Relaxed structures from a DFT study of the As vacancy at the Ga core of the 90° Shockley partial in GaAs (F-43m)

They can include metastable forms and reference structures, such as a clean host or a free molecule. Learned potentials proposed many of the starting structures, and made any amorphous part.

The defect in the dipole's cell (As287Ga288, charge +1), relaxed in r2SCAN:
575
Lattice="19.6274 -19.6999 0.0151 21.968 19.6999 -0.0305 0 0 16.0337" pbc="T T T"
As 20.442 -16.821 0.02
Ga 22.732 -15.99 0.028
As 15.683 -13.535 0.016
As 22.626 -13.533 0.014
Ga 18.005 -12.711 0.017
Ga 24.902 -12.66 0.011
As 10.983 -10.259 0.028
As 17.973 -10.251 0.01
As 24.878 -10.22 0.002
Ga 20.293 -9.433 0.007
As 20.329 -6.974 0.003
As 27.205 -6.982 -0.003
Ga 29.51 -6.198 0.016
Ga 8.646 -6.09 0.031
Ga 22.645 -6.147 0
As 22.765 -3.688 -0.005
As 29.566 -3.74 0.009
As 8.579 -3.571 0.042
Ga 3.841 -2.849 0.028
Ga 1.144 0.424 0.023
As 35.448 2.824 0.008
As 7.618 2.901 0.02
As 21.125 2.873 -0.012
Ga 16.563 3.695 -0.01
Ga 23.461 3.714 -0.011
Ga 37.761 3.707 -0.006
As 16.674 6.143 -0.003
As 30.599 6.103 0.033
As 23.58 6.171 -0.005
Ga 32.938 6.95 0.004
Ga 18.975 6.968 -0.008
Ga 25.913 6.989 0.002
As 19.016 9.421 0
As 25.961 9.457 0.001
Ga 14.436 10.209 0.022
Ga 21.316 10.26 -0.006
Ga 28.291 10.284 0.016
As 21.291 12.718 -0.008
As 28.283 12.765 0.004
Ga 16.696 13.464 -0.01
Ga 23.596 13.55 -0.008
As 23.501 16.007 -0.015
Ga 18.86 16.799 -0.017
As 3.504 -0.401 0.088
Ga 13.528 0.528 0.15
Ga 30.582 3.617 0.086
As 14.412 12.646 0.066
Ga 31.878 -3.017 0.215
Ga 8.46 0.527 0.277
As 32.434 -0.627 0.726
Ga 11.049 0.509 1.092
As 34.729 -0.618 1.744
As 28.789 -0.474 1.945
As 15.022 -0.37 1.947
Ga 24.313 0.429 1.926
As 10.926 2.912 1.894
As 16.987 -16.818 2.017
Ga 19.291 -15.985 2.023
As 19.173 -13.533 2.018
As 26.041 -13.48 2
Ga 14.474 -12.753 2.021
Ga 21.478 -12.711 2.016
As 14.471 -10.271 2.016
As 21.442 -10.256 2.009
As 28.308 -10.247 1.989
Ga 30.618 -9.505 1.998
Ga 9.815 -9.407 2.037
Ga 16.806 -9.439 2.017
Ga 23.741 -9.423 2.01
As 30.61 -7.078 2.005
As 16.848 -6.97 2.017
As 23.771 -6.973 2.004
As 9.835 -6.91 2.038
Ga 19.185 -6.152 2.008
Ga 26.077 -6.17 1.999
Ga 12.201 -6.146 1.989
As 12.311 -3.659 1.987
As 19.307 -3.692 2.01
As 26.169 -3.713 1.994
As 5.063 -3.649 2.036
Ga 35.112 -3.038 2.008
Ga 21.643 -2.856 1.995
Ga 28.473 -2.931 2.01
Ga 14.719 -2.805 1.974
As 21.953 -0.407 1.972
Ga 17.366 0.411 1.976
Ga 39.29 0.431 1.973
As 4.243 2.882 2.016
As 17.674 2.858 1.988
As 24.624 2.875 1.981
Ga 34.155 3.568 2.012
Ga 19.988 3.693 1.989
Ga 27 3.671 1.995
Ga 6.486 3.786 1.987
Ga 13.176 3.783 1.952
As 20.112 6.148 1.995
As 27.082 6.141 2
As 34.101 6.069 2
As 13.251 6.209 1.991
Ga 29.431 6.94 2.043
Ga 8.7 7.025 1.95
Ga 15.555 6.967 2.001
Ga 22.424 6.988 1.997
As 15.577 9.406 2.02
As 22.473 9.447 1.999
As 29.461 9.43 2.02
Ga 17.867 10.233 2.004
Ga 24.79 10.279 2.003
As 17.838 12.682 2.005
As 24.778 12.742 1.999
Ga 20.123 13.522 1.996
Ga 27.097 13.588 2.013
As 20.019 15.977 1.985
Ga 22.3 16.82 1.984
As 21.985 19.277 1.985
Ga 32.896 -6.303 2.113
Ga 7.375 -2.733 2.113
Ga 4.701 0.441 2.07
As 31.706 2.771 2.139
As 32.86 -3.873 2.239
As 7.104 -0.286 2.195
Ga 31.034 0.396 2.453
As 11.601 -0.342 3.532
As 38.088 -0.431 3.915
Ga 27.641 0.406 3.899
Ga 35.701 0.412 3.882
As 14.25 2.859 3.943
Ga 9.83 3.797 3.928
As 9.837 6.229 3.942
As 20.44 -16.823 4.027
Ga 22.729 -15.99 4.033
As 15.678 -13.548 4.021
As 22.618 -13.539 4.022
Ga 18.001 -12.721 4.019
Ga 24.904 -12.706 4.018
As 10.983 -10.271 4.035
As 17.975 -10.261 4.016
As 24.864 -10.262 4.012
Ga 27.161 -9.472 4
Ga 13.313 -9.421 4.022
Ga 20.293 -9.439 4.012
As 20.331 -6.982 4.008
As 27.162 -7.039 4.004
As 13.347 -6.936 4.022
Ga 29.472 -6.333 4.009
Ga 15.695 -6.115 4.018
Ga 22.643 -6.147 4.004
Ga 8.668 -6.015 4.047
As 29.464 -3.918 3.999
As 36.245 -3.77 4.031
As 22.76 -3.693 3.997
As 15.784 -3.646 4.028
Ga 3.8 -2.865 4.025
Ga 25.076 -2.873 3.994
Ga 18.16 -2.849 4.009
Ga 11.138 -2.719 3.957
As 3.472 -0.411 4.018
As 18.445 -0.401 4.016
As 25.339 -0.419 3.965
Ga 1.146 0.424 3.999
Ga 13.922 0.393 3.973
Ga 20.816 0.422 3.99
As 28.142 2.829 4.022
As 21.127 2.87 3.988
As 35.417 2.854 3.999
As 7.548 3.006 4.013
Ga 16.549 3.676 3.989
Ga 23.466 3.701 3.986
Ga 37.756 3.695 3.983
As 16.667 6.131 4.003
As 23.583 6.163 3.995
Ga 32.939 6.935 4.014
Ga 12.128 7.01 3.993
Ga 18.968 6.957 3.999
Ga 25.916 6.985 4.001
As 12.129 9.438 4.003
As 19.01 9.41 4.003
As 25.966 9.456 4.003
Ga 14.439 10.189 4.032
Ga 21.308 10.25 4.003
Ga 28.297 10.295 4.016
As 21.28 12.707 4
As 28.306 12.78 4.009
Ga 16.694 13.478 4.016
Ga 23.581 13.536 3.999
As 23.472 15.991 3.99
Ga 18.86 16.816 3.982
As 8.692 -3.509 4.061
Ga 30.566 3.608 4.134
As 30.592 6.095 4.076
As 14.427 12.619 4.075
Ga 31.674 -3.044 4.243
Ga 8.02 0.613 4.328
As 31.155 -0.639 4.772
Ga 10.258 0.597 5.326
As 28.848 -0.621 5.759
As 34.79 -0.481 5.933
Ga 39.257 0.417 5.932
As 10.925 2.912 5.905
As 16.959 -16.828 6.022
Ga 19.269 -15.997 6.027
As 19.16 -13.541 6.027
As 26.036 -13.493 6.035
Ga 14.513 -12.716 6.029
Ga 21.467 -12.719 6.025
As 14.493 -10.25 6.021
As 21.432 -10.263 6.02
As 28.31 -10.259 6.002
Ga 30.612 -9.486 6.024
Ga 9.816 -9.405 6.038
Ga 16.822 -9.428 6.018
Ga 23.731 -9.432 6.012
As 30.609 -7.055 6.035
As 16.861 -6.967 6.009
As 23.757 -6.985 6.011
As 9.829 -6.912 6.04
Ga 26.063 -6.198 6.009
Ga 12.17 -6.057 6.017
Ga 19.194 -6.15 6.009
As 26.129 -3.752 6.007
As 4.997 -3.705 6.026
As 19.317 -3.694 5.999
As 12.223 -3.567 6.012
Ga 28.429 -3.026 5.983
Ga 21.65 -2.858 6
Ga 35.089 -2.946 6.02
Ga 7.294 -2.812 6.038
Ga 14.63 -2.781 6.045
As 21.954 -0.41 5.987
Ga 17.28 0.42 6.029
Ga 24.281 0.441 5.981
As 4.223 2.88 6.029
As 17.673 2.862 5.996
As 24.604 2.884 5.999
Ga 13.21 3.716 5.957
Ga 19.994 3.686 5.993
Ga 26.964 3.697 5.997
Ga 34.236 3.684 6.043
Ga 6.48 3.769 6.036
As 20.112 6.145 6.002
As 34.155 6.147 6.017
As 13.249 6.163 5.982
As 27.069 6.158 6.012
Ga 8.704 7.002 5.965
Ga 15.548 6.957 6.009
Ga 22.425 6.974 6
As 15.574 9.398 6.033
As 22.465 9.432 6.005
As 29.454 9.445 6.027
Ga 17.869 10.219 6.008
Ga 24.78 10.254 6.007
As 17.845 12.665 6.009
As 24.751 12.713 6.004
Ga 20.122 13.528 6.002
Ga 27.064 13.542 6.006
As 20.014 15.986 5.992
Ga 22.296 16.826 5.993
As 21.984 19.285 5.967
Ga 32.905 -6.293 6.09
As 6.725 -0.408 6.132
As 14.874 -0.329 6.118
Ga 4.454 0.419 6.078
Ga 29.414 6.967 6.051
As 32.875 -3.858 6.172
As 31.907 2.821 6.154
Ga 32.558 0.44 6.461
As 10.18 -0.403 7.625
Ga 10.812 -2.784 7.922
As 25.487 -0.414 7.927
Ga 27.886 0.42 7.893
Ga 35.946 0.387 7.892
Ga 9.861 3.767 7.926
As 20.423 -16.826 8.036
Ga 22.708 -15.989 8.035
As 15.685 -13.539 8.037
As 22.618 -13.533 8.03
Ga 18.005 -12.713 8.036
Ga 24.896 -12.664 8.02
As 10.982 -10.259 8.044
As 17.974 -10.252 8.028
As 24.877 -10.224 8.018
Ga 13.315 -9.424 8.02
Ga 20.293 -9.432 8.025
Ga 27.184 -9.435 8.005
As 20.328 -6.973 8.019
As 27.205 -6.987 8.014
As 13.359 -6.948 7.993
Ga 29.51 -6.2 8.032
Ga 8.592 -6.126 8.042
Ga 15.707 -6.14 8.012
Ga 22.644 -6.144 8.016
As 36.24 -3.794 8.008
As 8.504 -3.669 8.043
As 15.83 -3.683 7.996
As 22.763 -3.684 8.009
As 29.568 -3.742 8.026
Ga 3.805 -2.87 8.04
Ga 18.19 -2.864 8.004
Ga 25.083 -2.857 8.004
As 18.511 -0.419 7.976
As 38.249 -0.435 7.982
Ga 1.092 0.416 8.05
Ga 20.835 0.426 7.978
As 35.449 2.822 8.027
As 7.617 2.887 8.012
As 21.127 2.873 8.001
As 28.175 2.859 7.98
As 14.349 3.011 7.991
Ga 23.459 3.709 8.003
Ga 37.762 3.703 8.015
Ga 16.634 3.756 8.005
As 30.597 6.103 8.05
As 9.84 6.2 7.961
As 16.706 6.188 8.013
As 23.574 6.163 8.011
Ga 12.136 6.981 7.985
Ga 19 6.993 8.009
Ga 25.905 6.974 8.018
Ga 32.937 6.951 8.021
As 12.135 9.411 7.999
As 19.023 9.438 8.016
As 25.944 9.435 8.017
Ga 14.432 10.204 8.038
Ga 21.32 10.264 8.01
Ga 28.269 10.255 8.032
As 21.283 12.718 8.009
As 28.246 12.719 8.017
Ga 16.696 13.463 8.008
Ga 23.584 13.541 8.009
As 23.473 15.995 8.003
Ga 18.863 16.799 8.003
As 3.423 -0.423 8.106
Ga 7.902 0.413 8.083
Ga 30.581 3.617 8.102
As 14.411 12.644 8.083
Ga 31.88 -3.018 8.232
Ga 13.908 0.627 8.225
As 32.436 -0.627 8.744
Ga 11.67 0.605 9.238
As 34.73 -0.619 9.764
As 12.247 -3.582 9.873
Ga 24.311 0.431 9.941
As 10.956 2.912 9.918
As 16.989 -16.821 10.041
Ga 19.293 -15.987 10.047
As 19.174 -13.535 10.038
As 26.036 -13.489 10.007
Ga 14.473 -12.751 10.039
Ga 21.478 -12.713 10.036
As 14.47 -10.266 10.03
As 21.442 -10.257 10.027
As 28.308 -10.258 10.005
Ga 30.617 -9.507 10.013
Ga 16.806 -9.436 10.032
Ga 23.741 -9.424 10.025
As 30.61 -7.08 10.021
As 16.846 -6.967 10.028
As 23.771 -6.972 10.019
As 9.833 -6.906 10.037
Ga 26.076 -6.167 10.013
Ga 12.181 -6.063 9.961
Ga 19.183 -6.149 10.023
As 19.308 -3.688 10.019
As 26.167 -3.711 10.009
Ga 35.114 -3.039 10.027
Ga 21.643 -2.851 10.009
Ga 28.472 -2.93 10.025
Ga 14.693 -2.81 9.982
As 28.784 -0.472 9.96
As 15.22 -0.399 10.02
As 21.952 -0.402 9.986
Ga 17.507 0.415 10.018
Ga 39.3 0.429 10.013
As 4.224 2.874 10.02
As 17.707 2.871 10.008
As 24.623 2.877 9.999
Ga 34.155 3.569 10.03
Ga 20.011 3.702 10.011
Ga 26.999 3.671 10.013
Ga 6.465 3.776 9.973
Ga 13.199 3.815 9.975
As 27.081 6.14 10.018
As 34.101 6.071 10.017
As 13.266 6.234 10.009
As 20.123 6.156 10.014
Ga 8.699 7.01 9.956
Ga 15.572 6.984 10.019
Ga 22.431 6.989 10.016
As 15.583 9.419 10.038
As 22.472 9.446 10.018
As 29.461 9.429 10.036
Ga 17.874 10.241 10.023
Ga 24.786 10.271 10.02
As 17.841 12.689 10.025
As 24.763 12.731 10.017
Ga 20.126 13.527 10.018
Ga 27.079 13.565 10.022
As 20.021 15.981 10.009
Ga 22.303 16.822 10.013
As 21.999 19.28 10.045
Ga 9.816 -9.399 10.051
Ga 32.896 -6.305 10.13
As 5.022 -3.675 10.053
Ga 7.335 -2.805 10.074
Ga 4.612 0.426 10.083
Ga 29.431 6.94 10.061
As 6.978 -0.356 10.194
As 31.705 2.772 10.156
As 32.861 -3.874 10.257
Ga 31.031 0.397 10.467
As 11.847 -0.422 11.543
Ga 11.144 -2.774 11.91
As 38.086 -0.431 11.943
Ga 27.638 0.407 11.916
Ga 35.7 0.414 11.902
As 15.679 -13.546 12.038
As 22.623 -13.544 12.041
Ga 18.002 -12.719 12.038
Ga 24.907 -12.709 12.032
As 10.983 -10.265 12.049
As 17.975 -10.26 12.031
As 24.866 -10.265 12.026
Ga 27.16 -9.468 12.009
Ga 13.309 -9.403 12.027
Ga 20.293 -9.438 12.029
As 20.33 -6.98 12.023
As 27.161 -7.036 12.017
As 13.339 -6.91 11.993
Ga 29.471 -6.332 12.024
Ga 15.696 -6.116 12.032
Ga 22.643 -6.146 12.02
Ga 8.676 -6.016 12.043
As 29.463 -3.917 12.014
As 15.795 -3.65 12.025
As 22.759 -3.691 12.012
As 8.695 -3.501 12.043
Ga 25.074 -2.87 12.01
Ga 18.174 -2.846 12.021
As 25.335 -0.417 11.983
Ga 14.111 0.408 12.019
Ga 20.858 0.425 12.03
As 28.141 2.831 12.04
As 14.277 2.877 11.961
As 21.138 2.875 12.016
As 35.418 2.856 12.018
As 7.533 3.047 12.017
Ga 16.575 3.689 12.006
Ga 23.473 3.706 12.01
Ga 37.758 3.696 12.003
Ga 9.833 3.825 11.951
As 16.679 6.141 12.02
As 9.847 6.248 11.961
As 23.589 6.168 12.016
Ga 32.939 6.939 12.031
Ga 12.142 7.021 12.011
Ga 18.979 6.966 12.017
Ga 25.921 6.99 12.02
As 12.131 9.446 12.021
As 19.016 9.418 12.022
As 25.97 9.461 12.021
Ga 21.314 10.258 12.023
Ga 28.301 10.3 12.031
As 21.288 12.714 12.021
As 28.312 12.788 12.021
Ga 16.695 13.48 12.037
Ga 23.59 13.545 12.022
As 23.489 16.001 12.018
Ga 18.862 16.817 12.005
As 20.453 -16.825 12.052
Ga 22.742 -15.996 12.056
As 36.246 -3.769 12.051
Ga 3.821 -2.856 12.059
As 3.549 -0.397 12.121
As 18.505 -0.403 12.076
Ga 1.194 0.426 12.062
As 30.593 6.097 12.093
Ga 14.442 10.193 12.052
As 14.428 12.622 12.094
Ga 7.932 0.643 12.236
Ga 30.565 3.61 12.151
Ga 31.672 -3.043 12.259
Ga 10.274 0.868 12.744
As 31.151 -0.638 12.786
As 28.846 -0.621 13.775
As 34.781 -0.481 13.948
As 16.967 -16.824 14.041
Ga 19.28 -15.995 14.048
As 19.164 -13.54 14.045
Ga 14.511 -12.711 14.042
Ga 21.471 -12.719 14.044
As 21.434 -10.264 14.036
As 14.491 -10.243 14.027
As 28.31 -10.24 14.014
Ga 30.615 -9.478 14.043
Ga 16.822 -9.429 14.034
Ga 23.733 -9.434 14.028
As 16.861 -6.968 14.024
As 23.757 -6.986 14.026
As 9.838 -6.902 14.048
Ga 19.195 -6.151 14.027
Ga 26.062 -6.198 14.024
Ga 12.191 -6.098 14.021
As 26.127 -3.752 14.023
As 19.32 -3.695 14.017
As 12.281 -3.575 13.979
Ga 28.427 -3.026 13.999
Ga 21.654 -2.859 14.02
Ga 35.086 -2.945 14.036
Ga 7.376 -2.736 14.033
As 21.969 -0.411 14.029
Ga 24.292 0.442 14.011
Ga 39.264 0.421 13.954
As 10.912 2.898 13.961
As 17.669 2.863 14.021
As 24.609 2.886 14.022
Ga 13.207 3.707 13.973
Ga 19.994 3.691 14.017
Ga 26.968 3.701 14.018
As 20.115 6.149 14.022
As 34.155 6.149 14.033
As 13.247 6.156 13.998
As 27.073 6.163 14.031
Ga 8.704 7.028 13.979
Ga 15.547 6.951 14.026
Ga 22.43 6.983 14.02
As 22.477 9.444 14.024
As 29.459 9.453 14.044
Ga 17.869 10.217 14.027
Ga 24.794 10.274 14.025
As 17.847 12.665 14.027
As 24.781 12.739 14.023
Ga 20.125 13.529 14.022
Ga 27.1 13.582 14.022
As 20.022 15.988 14.012
Ga 22.306 16.829 14.017
As 21.995 19.287 13.999
As 26.045 -13.477 14.054
Ga 9.82 -9.404 14.055
As 30.609 -7.049 14.052
Ga 32.905 -6.29 14.107
As 5.066 -3.656 14.052
Ga 14.698 -2.774 14.052
Ga 17.302 0.422 14.075
As 4.253 2.879 14.055
Ga 34.235 3.686 14.059
Ga 6.494 3.79 14.071
Ga 29.418 6.972 14.07
As 15.575 9.394 14.052
As 32.873 -3.856 14.188
As 14.892 -0.33 14.189
Ga 4.67 0.434 14.159
As 31.906 2.823 14.17
As 7.056 -0.309 14.311
Ga 32.552 0.441 14.477
Ga 27.893 0.419 15.912
Ga 35.937 0.389 15.902
Ga 13.32 -9.435 16.036
Ga 27.184 -9.428 16.022
As 13.367 -6.959 16.016
Ga 15.716 -6.149 16.033
As 36.238 -3.794 16.023
As 15.841 -3.693 16.022
Ga 11.005 -3.226 16.023
Ga 18.198 -2.868 16.025
Ga 25.084 -2.86 16.023
As 18.497 -0.422 16.025
As 25.497 -0.417 15.95
As 38.236 -0.437 15.988
Ga 20.827 0.426 16.012
As 14.262 2.903 16.007
As 28.179 2.858 15.998
Ga 9.822 3.835 15.982
As 9.847 6.251 15.972
Ga 12.149 6.992 16.003
As 12.14 9.419 16.017
